Relaxed crystal structures

V2B (Cmcm), relaxed in r2SCAN:
{"group": "Cmcm", "cell": {"a": 3.006, "b": 14.135, "c": 2.958}, "sites": [["V", "4c", 0, 0.0857, 0.25], ["B", "4c", 0, 0.4653, 0.25], ["V", "4c", 0, 0.3006, 0.25]]}

VTcB (Cmcm), relaxed in r2SCAN:
{"group": "Cmcm", "cell": {"a": 3.03, "b": 14.292, "c": 2.987}, "sites": [["V", "4c", 0, 0.0826, 0.25], ["B", "4c", 0, 0.4656, 0.25], ["Tc", "4c", 0, 0.3054, 0.25]]}

VCrB (Cmcm), relaxed in r2SCAN:
{"group": "Cmcm", "cell": {"a": 2.988, "b": 13.841, "c": 2.959}, "sites": [["V", "4c", 0, 0.0862, 0.25], ["B", "4c", 0, 0.4652, 0.25], ["Cr", "4c", 0, 0.2994, 0.25]]}

VBC (Cmcm), relaxed in r2SCAN:
{"group": "Cmcm", "cell": {"a": 2.963, "b": 10.991, "c": 2.983}, "sites": [["V", "4c", 0, 0.1349, 0.25], ["B", "4c", 0, 0.4621, 0.25], ["C", "4c", 0, 0.3239, 0.25]]}

VCoB (Cmcm), relaxed in r2SCAN:
{"group": "Cmcm", "cell": {"a": 3.005, "b": 13.212, "c": 2.923}, "sites": [["V", "4c", 0, 0.0897, 0.25], ["B", "4c", 0, 0.4646, 0.25], ["Co", "4c", 0, 0.2979, 0.25]]}
